Relaxed crystal structures

Ti5NbC3 (C2/m), relaxed in r2SCAN:
{"group": "C2/m", "cell": {"a": 9.899, "b": 3.065, "c": 15.955, "beta": 98.67}, "sites": [["Ti", "4i", 0.3716, 0, 0.0365], ["Ti", "4i", 0.1244, 0, 0.1189], ["Nb", "4i", 0.8827, 0, 0.2101], ["Ti", "4i", 0.6294, 0, 0.2916], ["Ti", "4i", 0.3901, 0, 0.3755], ["Ti", "4i", 0.12, 0, 0.4574], ["C", "2a", 0, 0, 0], ["C", "4i", 0.7476, 0, 0.0869], ["C", "4i", 0.0113, 0, 0.335], ["C", "2d", 0.5, 0, 0.5]]}

Ti4Ta2C5 (C2), no spin, relaxed in r2SCAN:
{"group": "C2", "cell": {"a": 5.382, "b": 9.238, "c": 5.362, "beta": 109.54}, "sites": [["Ta", "4c", 0.2394, 0.173, 0.2486], ["Ti", "4c", 0.2359, 0.823, 0.245], ["Ti", "4c", 0.2375, -0.0024, 0.7651], ["C", "2a", 0, -0.003, 0], ["C", "2a", 0, 0.3326, 0], ["C", "2a", 0, 0.6653, 0], ["C", "2b", 0, 0.1664, 0.5], ["C", "2b", 0, 0.8341, 0.5]]}

Ti4MoC4N (R-3m), relaxed in r2SCAN:
{"group": "R-3m", "cell": {"a": 3.044, "c": 37.429}, "sites": [["Ti", "6c", 0, 0, 0.1999], ["Ti", "6c", 0, 0, 0.4005], ["Mo", "3a", 0, 0, 0], ["C", "6c", 0, 0, 0.1009], ["C", "6c", 0, 0, 0.2995], ["N", "3b", 0, 0, 0.5]]}

Ti4MoC4N (P63/mmc), relaxed in r2SCAN:
{"group": "P6_3/mmc", "cell": {"a": 3.026, "c": 25.163}, "sites": [["N", "2a", 0, 0, 0], ["Ti", "4f", "1/3", "2/3", 0.0492], ["C", "4f", "1/3", "2/3", 0.5986], ["Ti", "4e", 0, 0, 0.1486], ["C", "4f", "1/3", "2/3", 0.199], ["Mo", "2d", "1/3", "2/3", 0.75]]}
